Relaxed surfaces of Ni3CuO (Pm-3m)

Miller indices refer to the conventional cell with roughly a = 3.9 Å. A slab's termination, or an adsorbate's site, needn't be the most stable one. Unless it was free, the lattice is the bulk crystal's, which may come from another functional.

A (310) slab with O added as an adsorbate (16 Cu, 48 Ni and 17 O atoms), relaxed in RPBE with the first 40 atoms held:
81
Lattice="7.645 0 0 0 12.0879 0 0 0 23.2059" pbc="T T F"
O 1.911 9.688 5.823
O 5.734 9.688 5.823
Ni 0 9.634 6.045
Ni 3.823 9.634 6.046
Cu 0 3.81 6.062
Cu 3.823 3.807 6.062
Ni 1.912 5.483 6.491
Ni 5.733 5.483 6.491
Ni 1.911 11.372 6.593
Ni 5.734 11.371 6.593
O 1.911 1.141 6.992
O 5.734 1.141 6.993
Ni 0 1.191 7.085
Ni 3.823 1.193 7.084
Cu 0 7.176 7.101
Cu 3.822 7.176 7.101
Ni 1.911 8.946 7.541
Ni 5.734 8.946 7.541
Ni 1.911 2.975 7.554
Ni 5.734 2.975 7.554
O 1.911 4.787 8.274
O 5.734 4.787 8.274
Ni 0 4.854 8.288
Ni 3.822 4.852 8.287
Cu 0 10.868 8.308
Cu 3.822 10.869 8.308
Ni 1.911 0.604 8.842
Ni 5.734 0.604 8.842
Ni 1.911 6.648 8.842
Ni 5.734 6.648 8.842
Cu 0 2.418 9.446
Cu 3.823 2.418 9.446
Ni 0 8.462 9.446
O 1.911 8.462 9.446
Ni 3.823 8.462 9.446
O 5.734 8.462 9.446
Ni 1.911 4.231 10.051
Ni 5.734 4.231 10.051
Ni 1.911 10.275 10.051
Ni 5.734 10.275 10.051
O 1.913 0.013 10.647
O 5.737 0.013 10.647
Ni 3.824 0 10.659
Cu 3.829 6.059 10.686
Cu 7.638 6.065 10.676
Ni 0.002 12.083 10.652
Ni 5.732 1.842 11.241
Ni 1.913 1.836 11.253
Ni 5.73 7.828 11.302
Ni 1.916 7.852 11.303
Ni 0.003 3.633 11.8
Ni 3.822 3.625 11.792
O 1.917 3.694 11.843
Cu 3.824 9.679 11.833
Cu 7.644 9.677 11.824
O 5.728 3.666 11.912
Ni 1.899 5.516 12.533
Ni 1.922 11.482 12.474
Ni 5.725 11.497 12.479
Ni 5.746 5.495 12.596
Cu 7.636 1.222 12.92
Cu 3.836 1.248 12.968
Ni 3.822 7.248 13.079
Ni 0.002 7.276 13.054
O 1.915 7.324 13.16
O 5.731 7.313 13.164
Ni 1.914 9.189 13.548
Ni 5.732 9.169 13.537
Ni 1.921 2.987 13.735
Ni 5.73 3.107 13.784
Ni 3.753 4.669 13.958
Cu 0.083 4.706 14.074
Ni 0.014 10.972 14.1
Ni 3.814 11.011 14.138
O 5.73 10.897 14.342
O 1.916 10.915 14.383
Ni 1.885 0.778 14.604
Ni 5.764 0.67 14.737
Ni 0.06 2.35 15.094
Cu 3.74 2.373 15.204
O 5.834 2.353 15.487

A (310) slab with O added as an adsorbate (16 Cu, 48 Ni and 17 O atoms), relaxed in RPBE with the first 40 atoms held:
81
Lattice="7.645 0 0 0 12.0879 0 0 0 23.2059" pbc="T T F"
Cu 3.822 2.248 5.501
Ni 0 2.263 5.614
Ni 1.872 0.751 6.097
Ni 5.773 0.751 6.098
O 1.913 10.878 6.331
O 5.731 10.878 6.331
Ni 3.822 11.014 6.538
Ni 3.822 4.532 6.632
Cu 0 4.63 6.558
Ni 0 10.963 6.579
Ni 1.911 2.983 6.878
Ni 5.734 2.984 6.877
Ni 1.917 9.148 7.156
Ni 5.728 9.148 7.156
O 1.913 7.291 7.592
O 5.731 7.291 7.592
Cu 3.822 1.233 7.742
Ni 0 7.23 7.681
Ni 3.822 7.212 7.669
Cu 0 1.206 7.789
Ni 1.912 5.449 8.118
Ni 5.733 5.449 8.117
Ni 1.921 11.458 8.22
Ni 5.724 11.459 8.22
Ni 0 3.626 8.842
O 1.911 3.626 8.842
Ni 3.823 3.626 8.842
O 5.734 3.626 8.842
Cu 0 9.67 8.842
Cu 3.823 9.67 8.842
Ni 1.911 1.813 9.446
Ni 5.734 1.813 9.446
Ni 1.911 7.857 9.446
Ni 5.734 7.857 9.446
Ni 0 0 10.051
O 1.911 0 10.051
Ni 3.823 0 10.051
O 5.734 0 10.051
Cu 0 6.044 10.051
Cu 3.823 6.044 10.051
Ni 1.873 4.22 10.639
Ni 5.772 4.22 10.639
Ni 1.913 10.258 10.634
Ni 5.732 10.258 10.634
Cu 0 2.4 11.242
Cu 3.823 2.377 11.258
Ni 0 8.446 11.278
O 1.912 8.439 11.268
O 5.733 8.439 11.268
Ni 3.823 8.453 11.273
Ni 1.928 0.612 11.88
Ni 5.718 0.612 11.88
Ni 1.907 6.608 11.857
Ni 5.738 6.608 11.857
Ni 3.823 4.735 12.26
Cu 0 10.837 12.366
Cu 3.823 10.862 12.375
Ni 0 4.817 12.488
O 1.887 4.762 12.48
O 5.758 4.762 12.48
Ni 1.854 2.947 13.108
Ni 5.791 2.947 13.108
Ni 1.874 9.004 13.135
Ni 5.771 9.004 13.135
Ni 0 1.048 13.512
Ni 3.823 1.125 13.627
Cu 0 7.185 13.603
Cu 3.823 7.462 13.592
O 1.893 1.161 13.74
O 5.752 1.161 13.74
Ni 1.895 11.397 14.126
Ni 5.75 11.397 14.126
Ni 2.468 5.48 14.278
Ni 5.177 5.48 14.278
Cu 3.823 3.43 14.543
Ni 0 9.665 14.664
Ni 3.823 9.809 14.675
Cu 0 5.049 14.916
O 1.908 9.708 14.871
O 5.737 9.708 14.871
O 3.823 6.282 15.201

A (100) slab (4 Cu, 12 Ni and 4 O atoms), relaxed in RPBE with the first 10 atoms held:
20
Lattice="5.4059 0 0 0 5.4059 0 0 0 19.8738" pbc="T T F"
Ni 2.703 0 5.83
Ni 0 2.703 5.83
Cu 0 0 5.926
Cu 2.703 2.703 5.926
O 2.703 0 7.731
Ni 1.351 1.351 7.731
Ni 4.054 1.351 7.731
O 0 2.703 7.731
Ni 1.351 4.054 7.731
Ni 4.054 4.054 7.731
Cu 0 0 9.594
Cu 2.703 2.703 9.594
Ni 2.703 0 9.651
Ni 0 2.703 9.651
Ni 1.351 1.351 11.378
Ni 4.054 1.351 11.378
Ni 1.351 4.054 11.378
Ni 4.054 4.054 11.378
O 2.703 0 11.674
O 0 2.703 11.674

A (100) slab with O added as an adsorbate (4 Cu, 12 Ni and 5 O atoms), relaxed in RPBE with the first 10 atoms held:
21
Lattice="5.4059 0 0 0 5.4059 0 0 0 19.8738" pbc="T T F"
O 2.703 0 5.697
O 0 2.703 5.697
Ni 1.351 1.351 5.981
Ni 4.054 1.351 5.981
Ni 1.351 4.054 5.981
Ni 4.054 4.054 5.981
Cu 0 0 7.731
Ni 2.703 0 7.731
Ni 0 2.703 7.731
Cu 2.703 2.703 7.731
Ni 1.336 4.07 9.408
Ni 4.073 1.333 9.641
Ni 1.388 1.348 9.651
O 0.007 2.686 9.697
Ni 4.058 4.018 9.651
O 2.72 5.399 9.697
Cu 5.285 0.12 11.441
Ni 0.626 2.954 11.569
Ni 2.452 4.779 11.569
Cu 3.211 2.195 11.781
O 1.984 3.422 12.684

A (100) slab with O added as an adsorbate (4 Cu, 12 Ni and 5 O atoms), relaxed in RPBE with the first 10 atoms held:
21
Lattice="5.4059 0 0 0 5.4059 0 0 0 19.8738" pbc="T T F"
O 2.703 0 5.697
O 0 2.703 5.697
Ni 1.351 1.351 5.981
Ni 4.054 1.351 5.981
Ni 1.351 4.054 5.981
Ni 4.054 4.054 5.981
Cu 0 0 7.731
Ni 2.703 0 7.731
Ni 0 2.703 7.731
Cu 2.703 2.703 7.731
Ni 1.351 1.351 9.483
O 5.389 2.72 9.638
O 2.72 5.389 9.638
Ni 4.054 1.351 9.665
Ni 1.351 4.054 9.665
Ni 4.054 4.054 9.795
Ni 2.404 0.299 11.567
Ni 0.299 2.404 11.567
Cu 2.825 2.825 11.555
Cu 5.284 5.284 11.555
O 1.351 1.351 12.615

A (100) slab (4 Cu, 12 Ni and 4 O atoms), relaxed in RPBE with the first 10 atoms held:
20
Lattice="5.4059 0 0 0 5.4059 0 0 0 19.8738" pbc="T T F"
O 2.703 0 5.697
O 0 2.703 5.697
Ni 1.351 1.351 5.981
Ni 4.054 1.351 5.981
Ni 1.351 4.054 5.981
Ni 4.054 4.054 5.981
Cu 0 0 7.731
Ni 2.703 0 7.731
Ni 0 2.703 7.731
Cu 2.703 2.703 7.731
O 2.703 0 9.624
O 0 2.703 9.624
Ni 1.351 1.352 9.66
Ni 4.054 1.352 9.659
Ni 1.351 4.054 9.661
Ni 4.054 4.054 9.66
Cu 0 0 11.459
Ni 2.704 0.001 11.54
Cu 2.702 2.704 11.459
Ni 5.405 2.702 11.54

A (100) slab with CO added as an adsorbate (1 C, 4 Cu, 12 Ni and 5 O atoms), relaxed in RPBE with the first 10 atoms held:
22
Lattice="5.4059 0 0 0 5.4059 0 0 0 19.8738" pbc="T T F"
O 2.703 0 5.697
O 0 2.703 5.697
Ni 1.351 1.351 5.981
Ni 4.054 1.351 5.981
Ni 1.351 4.054 5.981
Ni 4.054 4.054 5.981
Cu 0 0 7.731
Ni 2.703 0 7.731
Ni 0 2.703 7.731
Cu 2.703 2.703 7.731
O 2.703 0.001 9.618
Ni 1.352 1.351 9.654
Ni 4.054 1.351 9.654
O 0 2.704 9.66
Ni 1.353 4.056 9.654
Ni 4.054 4.056 9.654
Cu 0 0.001 11.415
Cu 2.703 2.703 11.415
Ni 2.703 0.001 11.505
Ni 0.001 2.706 11.607
C 0.007 2.717 13.336
O 0.011 2.725 14.497

A (100) slab with CO added as an adsorbate (1 C, 4 Cu, 12 Ni and 5 O atoms), relaxed in RPBE with the first 10 atoms held:
22
Lattice="5.4059 0 0 0 5.4059 0 0 0 19.8738" pbc="T T F"
O 2.703 0 5.697
O 0 2.703 5.697
Ni 1.351 1.351 5.981
Ni 4.054 1.351 5.981
Ni 1.351 4.054 5.981
Ni 4.054 4.054 5.981
Cu 0 0 7.731
Ni 2.703 0 7.731
Ni 0 2.703 7.731
Cu 2.703 2.703 7.731
Ni 1.352 1.351 9.413
O 5.4 2.713 9.637
Ni 4.058 4.058 9.632
O 2.713 5.4 9.639
Ni 4.056 1.355 9.77
Ni 1.355 4.055 9.77
Cu 2.939 2.935 11.536
Cu 5.183 5.179 11.536
Ni 2.221 0.493 11.639
Ni 0.507 2.208 11.641
C 1.372 1.355 13.062
O 1.376 1.357 14.248

A (310) slab with S added as an adsorbate (16 Cu, 48 Ni, 16 O and 1 S atoms), relaxed in RPBE with the first 40 atoms held:
81
Lattice="7.645 0 0 0 12.0879 0 0 0 23.2059" pbc="T T F"
O 1.911 9.688 5.823
O 5.734 9.688 5.823
Ni 0 9.634 6.045
Ni 3.823 9.634 6.046
Cu 0 3.81 6.062
Cu 3.823 3.807 6.062
Ni 1.912 5.483 6.491
Ni 5.733 5.483 6.491
Ni 1.911 11.372 6.593
Ni 5.734 11.371 6.593
O 1.911 1.141 6.992
O 5.734 1.141 6.993
Ni 0 1.191 7.085
Ni 3.823 1.193 7.084
Cu 0 7.176 7.101
Cu 3.822 7.176 7.101
Ni 1.911 8.946 7.541
Ni 5.734 8.946 7.541
Ni 1.911 2.975 7.554
Ni 5.734 2.975 7.554
O 1.911 4.787 8.274
O 5.734 4.787 8.274
Ni 0 4.854 8.288
Ni 3.822 4.852 8.287
Cu 0 10.868 8.308
Cu 3.822 10.869 8.308
Ni 1.911 0.604 8.842
Ni 5.734 0.604 8.842
Ni 1.911 6.648 8.842
Ni 5.734 6.648 8.842
Cu 0 2.418 9.446
Cu 3.823 2.418 9.446
Ni 0 8.462 9.446
O 1.911 8.462 9.446
Ni 3.823 8.462 9.446
O 5.734 8.462 9.446
Ni 1.911 4.231 10.051
Ni 5.734 4.231 10.051
Ni 1.911 10.275 10.051
Ni 5.734 10.275 10.051
O 1.911 0.01 10.644
Ni 3.825 0 10.665
O 5.735 0.013 10.65
Cu 3.83 6.058 10.685
Cu 7.636 6.065 10.675
Ni 7.644 12.085 10.659
Ni 1.91 1.834 11.245
Ni 5.733 1.839 11.266
Ni 1.916 7.849 11.302
Ni 5.727 7.825 11.303
Ni 3.828 3.63 11.798
Ni 7.642 3.64 11.801
O 1.916 3.698 11.833
Cu 3.827 9.674 11.834
Cu 7.64 9.672 11.824
O 5.731 3.664 11.906
Ni 1.895 5.513 12.533
Ni 1.917 11.469 12.467
Ni 5.727 11.512 12.494
Ni 5.748 5.48 12.61
Cu 7.637 1.241 12.934
Cu 3.832 1.26 12.974
Ni 3.822 7.234 13.083
Ni -0.001 7.267 13.054
O 1.914 7.318 13.158
O 5.73 7.307 13.162
Ni 1.911 9.177 13.544
Ni 5.731 9.168 13.547
Ni 1.933 2.963 13.681
Ni 5.715 3.172 13.888
Ni 3.732 4.67 13.974
Cu 0.099 4.688 14.092
Ni 0.005 10.972 14.101
Ni 3.818 11.009 14.129
O 5.73 10.895 14.34
O 1.913 10.895 14.373
Ni 1.886 0.751 14.583
Ni 5.754 0.742 14.683
Ni 0.153 2.349 15.124
Cu 3.649 2.371 15.24
S 5.806 2.503 15.953

A (310) slab with S added as an adsorbate (16 Cu, 48 Ni, 16 O and 1 S atoms), relaxed in RPBE with the first 40 atoms held:
81
Lattice="7.645 0 0 0 12.0879 0 0 0 23.2059" pbc="T T F"
Cu 3.822 2.248 5.501
Ni 0 2.263 5.614
Ni 1.872 0.751 6.097
Ni 5.773 0.751 6.098
O 1.913 10.878 6.331
O 5.731 10.878 6.331
Ni 3.822 11.014 6.538
Ni 3.822 4.532 6.632
Cu 0 4.63 6.558
Ni 0 10.963 6.579
Ni 1.911 2.983 6.878
Ni 5.734 2.984 6.877
Ni 1.917 9.148 7.156
Ni 5.728 9.148 7.156
O 1.913 7.291 7.592
O 5.731 7.291 7.592
Cu 3.822 1.233 7.742
Ni 0 7.23 7.681
Ni 3.822 7.212 7.669
Cu 0 1.206 7.789
Ni 1.912 5.449 8.118
Ni 5.733 5.449 8.117
Ni 1.921 11.458 8.22
Ni 5.724 11.459 8.22
Ni 0 3.626 8.842
O 1.911 3.626 8.842
Ni 3.823 3.626 8.842
O 5.734 3.626 8.842
Cu 0 9.67 8.842
Cu 3.823 9.67 8.842
Ni 1.911 1.813 9.446
Ni 5.734 1.813 9.446
Ni 1.911 7.857 9.446
Ni 5.734 7.857 9.446
Ni 0 0 10.051
O 1.911 0 10.051
Ni 3.823 0 10.051
O 5.734 0 10.051
Cu 0 6.044 10.051
Cu 3.823 6.044 10.051
Ni 1.888 4.217 10.62
Ni 5.758 4.217 10.62
Ni 1.916 10.267 10.651
Ni 5.729 10.267 10.651
Cu 0 2.402 11.252
Cu 3.822 2.394 11.259
Ni 0 8.474 11.294
O 1.913 8.451 11.269
Ni 3.822 8.451 11.322
O 5.732 8.451 11.269
Ni 1.904 6.62 11.844
Ni 5.74 6.62 11.844
Ni 1.913 0.631 11.891
Ni 5.732 0.631 11.891
O 1.903 4.767 12.397
Ni 3.822 4.791 12.359
O 5.741 4.767 12.397
Cu 0 10.883 12.394
Cu 3.822 10.89 12.39
Ni 0 4.87 12.462
Ni 1.874 2.97 13.146
Ni 5.77 2.969 13.146
Ni 1.905 8.964 13.156
Ni 5.739 8.964 13.156
Ni -0.001 1.184 13.641
Cu 0 7.152 13.611
Cu 3.822 7.241 13.644
O 1.909 1.157 13.744
Ni 3.822 1.236 13.654
O 5.735 1.157 13.744
Ni 1.905 11.386 14.117
Ni 5.739 11.386 14.117
Ni 2.056 5.459 14.277
Ni 5.587 5.459 14.277
Ni -0.001 9.63 14.648
Cu 3.822 3.653 14.654
Cu -0.001 3.888 14.675
Ni 3.822 9.718 14.657
O 1.908 9.699 14.875
O 5.736 9.699 14.875
S 3.822 5.795 15.516

A (310) slab with S added as an adsorbate (16 Cu, 48 Ni, 16 O and 1 S atoms), relaxed in RPBE with the first 40 atoms held:
81
Lattice="7.645 0 0 0 12.0879 0 0 0 23.2059" pbc="T T F"
Cu 3.822 2.248 5.501
Ni 0 2.263 5.614
Ni 1.872 0.751 6.097
Ni 5.773 0.751 6.098
O 1.913 10.878 6.331
O 5.731 10.878 6.331
Ni 3.822 11.014 6.538
Ni 3.822 4.532 6.632
Cu 0 4.63 6.558
Ni 0 10.963 6.579
Ni 1.911 2.983 6.878
Ni 5.734 2.984 6.877
Ni 1.917 9.148 7.156
Ni 5.728 9.148 7.156
O 1.913 7.291 7.592
O 5.731 7.291 7.592
Cu 3.822 1.233 7.742
Ni 0 7.23 7.681
Ni 3.822 7.212 7.669
Cu 0 1.206 7.789
Ni 1.912 5.449 8.118
Ni 5.733 5.449 8.117
Ni 1.921 11.458 8.22
Ni 5.724 11.459 8.22
Ni 0 3.626 8.842
O 1.911 3.626 8.842
Ni 3.823 3.626 8.842
O 5.734 3.626 8.842
Cu 0 9.67 8.842
Cu 3.823 9.67 8.842
Ni 1.911 1.813 9.446
Ni 5.734 1.813 9.446
Ni 1.911 7.857 9.446
Ni 5.734 7.857 9.446
Ni 0 0 10.051
O 1.911 0 10.051
Ni 3.823 0 10.051
O 5.734 0 10.051
Cu 0 6.044 10.051
Cu 3.823 6.044 10.051
Ni 1.887 4.203 10.62
Ni 5.725 4.204 10.638
Ni 5.754 10.259 10.624
Ni 1.912 10.266 10.693
O 1.925 8.449 11.229
Ni 3.823 8.503 11.233
Cu 3.807 2.398 11.272
Cu 7.629 2.394 11.25
O 5.763 8.438 11.252
Ni 0.038 8.462 11.328
Ni 1.919 0.605 11.895
Ni 5.716 0.661 11.889
Ni 5.754 6.616 11.861
Ni 1.882 6.656 11.857
Ni 3.782 4.791 12.349
O 1.858 4.764 12.4
O 5.704 4.772 12.438
Ni 7.609 4.825 12.387
Cu 3.875 10.902 12.364
Cu 7.627 10.879 12.373
Ni 1.79 2.961 13.149
Ni 5.803 8.986 13.107
Ni 5.779 3.004 13.225
Cu 3.873 7.337 13.405
Ni 7.638 1.081 13.585
O 1.888 1.135 13.741
Ni 3.806 1.198 13.65
Cu 7.597 7.048 13.728
O 5.733 1.162 13.754
Ni 1.944 11.314 14.054
Ni 5.765 11.376 14.127
Ni 2.076 5.511 14.244
Ni 5.219 5.531 14.364
Cu 3.735 3.581 14.601
Ni 0.091 9.565 14.6
Ni 3.849 9.718 14.595
Cu 7.497 4.372 14.758
O 5.804 9.675 14.831
Ni 2.079 7.893 14.94
O 1.93 9.745 15.046
S 3.543 6.328 15.57
